Relaxed structures from a DFT study of the aqueous cleavage of the Si-F bond of SiH2(SiH3)-F (a cluster model of silicon after a halogen's etch) by water (helped by HF); 3 further explicit waters

They can include metastable forms and fragments. Learned potentials proposed many of the starting structures.

The reactants' complex (2 F, 14 H, 4 O and 2 Si atoms, singlet), relaxed in B3LYP-D4 in a continuum of water:
22
pbc="F F F"
Si 0.602 1.385 1.384
Si -1.173 2.528 0.358
F -1.387 3.884 1.3
O 2.091 -2.202 0.052
F 0.015 -3.31 0.532
O -0.879 0.482 -1.195
O -2.071 -1.626 -0.015
O 1.588 -0.48 -1.904
H 1.823 1.461 0.541
H 0.261 -0.042 1.603
H 0.91 2.002 2.702
H -0.893 3.113 -0.971
H -2.498 1.877 0.439
H 1.938 -1.522 -0.672
H 2.388 -1.699 0.827
H 0.908 -2.827 0.336
H -1.381 0.689 -1.999
H -1.346 -0.296 -0.785
H -1.352 -2.25 0.227
H -2.455 -1.347 0.83
H 0.706 -0.087 -1.682
H 2.205 0.268 -1.907

The products' complex (2 F, 14 H, 4 O and 2 Si atoms, singlet), relaxed in B3LYP-D4 in a continuum of water:
22
pbc="F F F"
Si -0.76 1.04 1.941
Si -2.419 -0.432 1.157
F 0.213 -2.905 0.725
O 2.337 2.334 -0.605
F 2.119 -1.707 0.282
O -0.683 -0.149 -2.184
O 1.774 -0.034 -1.505
O -1.815 -1.419 -0.047
H -1.288 1.874 3.054
H 0.42 0.28 2.435
H -0.312 1.943 0.847
H -2.953 -1.254 2.276
H -3.539 0.315 0.536
H 1.566 2.749 -0.182
H 2.593 2.946 -1.314
H 1.117 -2.348 0.525
H 1.972 0.899 -1.152
H -0.819 -0.661 -2.997
H 0.784 -0.079 -1.791
H 1.925 -0.719 -0.748
H -1.155 -0.647 -1.47
H -1.076 -2.027 0.217

An intermediate (2 F, 14 H, 4 O and 2 Si atoms, singlet), relaxed in B3LYP-D4 in a continuum of water:
22
pbc="F F F"
Si -2.072 0.954 0.093
Si -0.297 1.325 -1.409
F 0.392 2.645 -0.396
O 0.607 -0.724 1.993
F -0.976 -0.008 -2.46
O 1.311 -2.169 0.097
O -0.534 -2.443 -1.584
O 1.543 1.776 1.855
H -1.897 1.606 1.42
H -3.341 1.489 -0.485
H -2.304 -0.498 0.332
H 0.976 0.567 -1.299
H -0.463 2.273 -2.539
H -0.757 -1.546 -1.946
H 0.906 -1.102 2.835
H 2.052 -1.742 -0.369
H 0.522 -2.274 -0.594
H 1.02 -1.532 0.903
H 0.987 0.201 1.954
H -1.346 -2.765 -1.162
H 1.167 2.158 1.027
H 2.505 1.807 1.735

An intermediate (2 F, 14 H, 4 O and 2 Si atoms, singlet), relaxed in B3LYP-D4 in a continuum of water:
22
pbc="F F F"
Si 0.81 -0.29 1.77
Si 1.326 -1.213 -0.324
F 0.414 -2.657 -0.25
O -2.735 0.302 0.228
F -1.527 1.638 -1.367
O 2.551 0.678 -0.603
O 0.908 2.778 -0.838
O -2.315 -2.335 0.08
H 2.061 -0.054 2.54
H 0.115 1.014 1.612
H -0.065 -1.191 2.567
H 2.661 -1.82 -0.499
H 0.696 -0.641 -1.53
H -2.016 1.056 -0.674
H -2.533 0.565 1.14
H -1.374 -2.546 -0.083
H 3.248 0.881 0.041
H 1.995 1.502 -0.687
H 1.101 3.34 -1.604
H 0.023 2.393 -1.02
H -2.548 -0.679 0.172
H -2.795 -2.721 -0.67
